Relaxed surfaces of BeZnTeSe (R3m)

Miller indices refer to the conventional cell with roughly a = 4.0 Å, c = 19.5 Å. A slab's termination, or an adsorbate's site, needn't be the most stable one. Unless it was free, the lattice is the bulk crystal's, which may come from another functional.

A (11-20) slab (7 Be, 7 Se, 7 Te and 7 Zn atoms), relaxed in r2SCAN+rVV10:
28
Lattice="6.8886 0 0 -2.3114 6.5134 0 0 0 26.2308" pbc="T T F"
Te -0.058 2.454 6.958
Se 2.46 5.796 6.984
Be 6.619 0.17 7.58
Zn 2.18 3.513 7.619
Zn 3.689 0.012 9.044
Be -1.101 3.2 9.05
Te -1.1 5.653 9.128
Se 3.698 2.464 9.151
Te 0.045 2.41 11.102
Zn 2.52 3.28 11.148
Se 2.523 5.735 11.103
Be -2.272 6.473 11.132
Zn 3.674 0.014 13.115
Se 3.702 2.467 13.115
Be -1.102 3.214 13.115
Te -1.11 5.661 13.115
Te 0.045 2.41 15.128
Zn 2.52 3.28 15.083
Se 2.523 5.735 15.128
Be -2.272 6.473 15.099
Se 3.698 2.464 17.08
Te -1.1 5.653 17.103
Zn 3.689 0.012 17.187
Be -1.101 3.2 17.181
Zn 2.18 3.513 18.612
Be 6.619 0.17 18.651
Se 2.46 5.796 19.247
Te -0.058 2.454 19.273

A (01-18) slab (7 Be, 7 Se, 7 Te and 7 Zn atoms), relaxed in r2SCAN+rVV10 with the first 12 atoms held:
28
Lattice="3.9903 0 0 0 11.2723 0 0 0 26.3795" pbc="T T F"
Be 1.995 8.412 11.11
Te 0 9.826 11.118
Zn 1.995 2.887 11.269
Se 0 4.31 11.289
Be 0 5.587 13.101
Te 1.995 7.001 13.108
Zn 0 0.062 13.259
Se 1.995 1.485 13.279
Be 1.995 2.762 15.091
Te 0 4.176 15.098
Zn 1.995 8.509 15.249
Se 0 9.933 15.269
Te 0 4.31 6.985
Se 0 10.055 7.152
Be 1.995 3.2 7.634
Zn 1.995 8.917 7.762
Be 0 11.205 9.044
Te 1.995 1.362 9.127
Zn 0 5.666 9.228
Se 1.995 7.101 9.315
Te 1.995 1.327 17.073
Be 0 11.174 17.14
Se 1.995 7.08 17.241
Zn 0 5.643 17.323
Be 1.995 8.743 18.598
Zn 1.995 3.271 18.762
Te 0 9.873 19.218
Se 0 4.399 19.408

A (01-15) slab (6 Be, 6 Se, 6 Te and 6 Zn atoms), relaxed in r2SCAN+rVV10 with the first 8 atoms held:
24
Lattice="3.9903 0 0 1.9951 8.6785 0 0 0 28.6559" pbc="T T F"
Se 3.99 8.314 12.3
Zn 1.995 6.925 12.607
Te 3.99 2.672 13.454
Be 1.995 1.294 13.771
Se 1.995 6.021 14.885
Zn 3.99 4.631 15.192
Te 1.995 0.379 16.039
Be 1.995 7.679 16.356
Se 1.995 4.294 6.997
Zn 3.99 3.363 7.849
Te 3.99 7.344 8.084
Be 1.995 5.987 8.443
Se 3.99 1.919 9.789
Zn 1.995 0.464 9.872
Te 1.995 5.011 10.856
Be 3.99 3.64 11.157
Se 3.99 3.759 17.566
Zn 1.995 2.367 17.685
Te 1.995 6.714 18.644
Be 3.99 5.36 19.086
Zn 3.99 0.23 19.879
Se 1.995 1.485 20.191
Be 1.995 3.443 21.079
Te 3.99 4.654 21.455
